Relaxed point defects in Mn2FeSi (F-43m)

Each is one defect in a periodic cell, named by the atoms that it adds and removes. Nearby atoms may have rearranged, and its site needn't be the most stable one. Unless it was free, the lattice is the bulk crystal's, which may come from another functional.

One Mn vacancy (Fe22Mn43Si22), relaxed in PBEsol:
87
Lattice="5.5169 -2.7737 -8.2805 -8.2805 -5.5169 -2.7737 -8.2906 5.5271 -2.7635" pbc="T T T"
Mn -9.733 -1.448 -12.496
Mn -6.896 -4.16 -12.425
Mn -8.293 -2.768 -11.062
Fe -5.526 -2.766 -11.051
Fe -8.338 -0.047 -11.096
Mn -5.529 0.001 -11.058
Mn -5.516 -5.539 -11.049
Fe -11.056 -2.759 -11.02
Si -4.088 -6.974 -9.732
Si -6.907 -4.148 -9.68
Mn -4.149 -4.148 -9.668
Si -1.396 -4.149 -9.668
Mn -12.446 -1.374 -9.662
Si -9.675 -1.388 -9.662
Mn -6.911 -1.377 -9.682
Si -4.15 -1.386 -9.668
Mn -1.392 -1.387 -9.661
Si 1.359 -1.394 -9.658
Si -6.934 1.367 -9.683
Mn -4.1 1.433 -9.721
Si -1.454 1.433 -9.717
Fe -5.509 -5.538 -8.312
Mn -2.774 -5.541 -8.295
Mn -11.05 -2.758 -8.271
Fe -8.278 -2.761 -8.293
Mn -5.526 -2.755 -8.296
Fe -2.773 -2.765 -8.284
Mn -0.024 -2.776 -8.289
Fe 2.72 -2.774 -8.285
Fe -11.05 0.001 -8.287
Mn -8.288 -0.001 -8.293
Fe -5.492 0.048 -8.331
Mn -2.772 0.009 -8.289
Fe -0.024 0.01 -8.297
Mn -5.533 2.766 -8.294
Si -4.151 -4.153 -6.907
Mn -1.394 -4.161 -6.917
Si -9.664 -4.147 -6.918
Mn -6.893 -4.148 -6.917
Si -12.411 -1.386 -6.892
Mn -9.66 -1.39 -6.901
Si -6.897 -1.374 -6.914
Mn -4.156 -1.376 -6.911
Si -1.395 -1.381 -6.909
Mn 1.366 -1.383 -6.91
Si -9.669 1.387 -6.908
Mn -6.905 1.397 -6.908
Si -4.163 1.396 -6.885
Mn -1.388 1.376 -6.9
Mn -5.524 -5.517 -5.518
Fe -10.998 -2.8 -5.488
Mn -8.271 -2.769 -5.529
Fe -5.535 -2.771 -5.52
Mn -2.766 -2.763 -5.535
Fe -0.007 -2.767 -5.534
Fe -13.769 0.004 -5.533
Mn -11.028 0 -5.53
Fe -8.278 0.004 -5.537
Mn -5.524 0.012 -5.527
Fe -2.772 0.001 -5.526
Mn -0.004 -0.004 -5.536
Mn -8.293 2.774 -5.523
Fe -5.568 2.807 -5.475
Mn -6.903 -1.382 -4.153
Mn -1.387 -1.385 -4.15
Si 1.379 -1.387 -4.153
Si -12.418 1.386 -4.152
Mn -9.665 1.387 -4.153
Mn -9.598 -4.201 -4.095
Si -6.961 -4.204 -4.089
Mn -4.135 -4.135 -4.144
Si -9.658 -1.374 -4.148
Si -4.147 -1.385 -4.142
Si -6.911 1.38 -4.142
Mn -4.147 1.386 -4.123
Mn -6.967 4.208 -4.081
Mn -5.53 -2.77 -2.776
Fe -8.282 -2.728 -2.772
Fe -2.744 -2.745 -2.757
Mn -8.285 0.007 -2.769
Fe -5.526 0.001 -2.767
Mn -2.761 -0.008 -2.754
Fe 0.002 -0.005 -2.798
Fe -8.287 2.744 -2.767
Mn -5.532 2.77 -2.751
Mn -4.154 -1.391 -1.39
Si -1.324 -1.322 -1.322

One Fe vacancy (Fe21Mn44Si22, net moment 0.3 μB), relaxed in PBEsol:
87
Lattice="5.5169 -2.7737 -8.2805 -8.2805 -5.5169 -2.7737 -8.2906 5.5271 -2.7635" pbc="T T T"
Mn -11.013 -2.723 -13.779
Si -6.956 -1.337 -12.386
Mn -9.583 -1.29 -12.344
Mn -5.529 -5.527 -11.054
Fe -2.767 -5.527 -11.05
Fe -11.049 -2.756 -11.054
Mn -8.291 -2.789 -11.054
Fe -5.534 -2.758 -11.055
Mn -5.498 0.002 -11.053
Mn -2.753 -2.781 -11.037
Mn -7.005 -1.29 -9.759
Si -4.155 -6.911 -9.671
Si -6.916 -4.148 -9.67
Mn -4.157 -4.137 -9.676
Mn -12.436 -1.381 -9.679
Si -4.144 -1.387 -9.669
Mn -1.383 -1.394 -9.668
Si -9.639 -1.341 -9.71
Si -6.957 1.331 -9.712
Mn -4.146 1.382 -9.661
Si -1.388 1.37 -9.662
Si -1.339 -4.197 -9.626
Mn 1.296 -4.237 -9.583
Fe -5.541 -5.519 -8.295
Mn -2.801 -5.524 -8.293
Fe -8.298 -2.757 -8.291
Fe -2.765 -2.766 -8.296
Fe 2.763 -2.769 -8.28
Mn -11.039 -2.75 -8.304
Mn -5.569 -2.724 -8.332
Mn 0 -2.746 -8.291
Fe -11.054 0.001 -8.301
Mn -8.293 0.002 -8.257
Fe -5.526 0.002 -8.293
Mn -2.765 -0.004 -8.285
Fe -0.006 -0.008 -8.284
Mn -5.546 2.747 -8.295
Mn -1.295 -4.24 -7
Si -9.683 -4.152 -6.904
Mn -6.915 -4.133 -6.921
Si -4.164 -4.135 -6.925
Si -12.427 -1.37 -6.914
Mn -9.677 -1.374 -6.91
Si -6.911 -1.381 -6.905
Mn -4.146 -1.388 -6.925
Si -1.385 -1.389 -6.906
Mn 1.371 -1.394 -6.9
Si -9.677 1.382 -6.9
Mn -6.909 1.379 -6.905
Si -4.15 1.379 -6.907
Mn -1.391 1.378 -6.9
Fe -5.52 -2.76 -5.551
Mn -2.728 -2.804 -5.572
Mn -5.524 -5.52 -5.538
Fe -11.045 -2.764 -5.531
Mn -8.292 -2.759 -5.534
Fe -0.003 -2.769 -5.525
Fe -13.803 0.018 -5.537
Mn -11.06 0.016 -5.517
Fe -8.288 0.003 -5.519
Mn -5.521 -0.003 -5.528
Fe -2.768 -0.013 -5.525
Mn -0.013 -0.005 -5.517
Mn -8.287 2.765 -5.521
Fe -5.526 2.762 -5.517
Si -6.903 -4.136 -4.154
Mn -4.133 -4.144 -4.155
Mn -12.427 -1.369 -4.153
Si -4.129 -1.396 -4.161
Mn -9.661 -4.139 -4.142
Si -9.669 -1.375 -4.143
Mn -6.904 -1.38 -4.146
Mn -1.385 -1.398 -4.146
Si 1.373 -1.392 -4.141
Mn -9.666 1.383 -4.141
Si -6.904 1.376 -4.141
Mn -4.143 1.375 -4.142
Mn -6.902 4.155 -4.135
Mn -5.513 -2.754 -2.803
Fe -2.753 -2.762 -2.768
Fe -5.516 -0.001 -2.773
Fe -0.005 -0.001 -2.761
Fe -8.271 2.775 -2.765
Mn -5.521 2.765 -2.768
Mn -2.796 -0.044 -2.726
Si -1.365 -1.369 -1.37
Si -4.142 1.379 -1.384

One Si vacancy (Fe22Mn44Si21, net moment 2.4 μB), relaxed in PBEsol:
87
Lattice="5.5169 -2.7737 -8.2805 -8.2805 -5.5169 -2.7737 -8.2906 5.5271 -2.7635" pbc="T T T"
Mn -6.914 -4.148 -12.434
Mn -9.683 -1.384 -12.445
Si -6.924 -1.387 -12.427
Mn -5.539 -5.535 -11.061
Fe -11.058 -2.759 -11.056
Mn -8.296 -2.759 -11.055
Fe -5.533 -2.763 -11.055
Fe -2.749 -5.504 -11.042
Mn -2.768 -2.772 -11.04
Fe -8.306 -0.034 -11.046
Mn -5.555 0.021 -11.038
Fe -2.735 -0.045 -11.005
Mn -6.983 1.492 -9.771
Si -4.13 -6.898 -9.675
Mn -4.164 -4.155 -9.675
Si -6.921 -4.145 -9.673
Mn -12.431 -1.361 -9.68
Si -9.679 -1.381 -9.669
Mn -6.918 -1.373 -9.666
Si -4.17 -1.382 -9.666
Mn -4.162 1.369 -9.66
Si -1.393 1.375 -9.662
Si -1.331 -4.088 -9.6
Mn 1.307 -4.066 -9.562
Mn -1.334 -1.443 -9.611
Si 1.318 -1.449 -9.601
Fe -5.574 -5.574 -8.339
Mn -2.762 -5.517 -8.297
Fe -8.3 -2.755 -8.29
Mn -5.549 -2.766 -8.294
Fe -2.808 -2.762 -8.293
Mn -11.054 -2.749 -8.3
Fe 2.845 -2.745 -8.306
Fe -11.025 0.044 -8.327
Mn -8.291 0.045 -8.319
Fe -5.553 0.019 -8.304
Mn -2.767 -0.013 -8.282
Fe -0.01 0.017 -8.28
Mn -5.552 2.758 -8.31
Mn -1.335 -4.089 -6.956
Si -1.335 -1.455 -6.959
Mn 1.304 -1.49 -6.981
Mn -6.917 -4.153 -6.927
Si -4.167 -4.152 -6.922
Si -9.675 -4.146 -6.916
Si -12.428 -1.366 -6.916
Mn -9.685 -1.374 -6.91
Si -6.922 -1.367 -6.92
Mn -4.158 -1.376 -6.913
Si -9.697 1.402 -6.887
Mn -6.912 1.385 -6.912
Si -4.156 1.379 -6.913
Mn -1.394 1.374 -6.901
Mn -5.523 -5.517 -5.533
Fe -11.057 -2.756 -5.532
Fe -5.532 -2.756 -5.54
Mn -2.768 -2.754 -5.531
Fe -0.02 -2.765 -5.475
Mn -8.284 -2.747 -5.547
Mn -16.554 0.01 -5.539
Fe -13.805 0.012 -5.541
Mn -11.052 0.018 -5.53
Fe -8.302 0.013 -5.531
Mn -5.528 0.004 -5.541
Fe -2.758 -0.011 -5.544
Mn -0.018 -0.022 -5.53
Mn -8.296 2.767 -5.507
Fe -5.522 2.768 -5.527
Mn -9.646 -4.106 -4.167
Mn -6.908 -1.374 -4.153
Si -6.906 1.38 -4.15
Si -6.9 -4.127 -4.15
Mn -4.143 -4.118 -4.145
Si -9.671 -1.377 -4.146
Si -4.146 -1.378 -4.148
Mn -1.41 -1.368 -4.124
Si 1.37 -1.387 -4.13
Mn -9.667 1.387 -4.135
Mn -4.141 1.377 -4.147
Mn -6.906 4.136 -4.133
Mn -5.526 -2.74 -2.757
Fe -5.522 0.003 -2.794
Fe 0 0.002 -2.758
Mn -5.517 2.756 -2.758
Fe -2.807 -2.711 -2.705
Mn -2.771 0.012 -2.746
Si -1.361 -1.387 -1.368
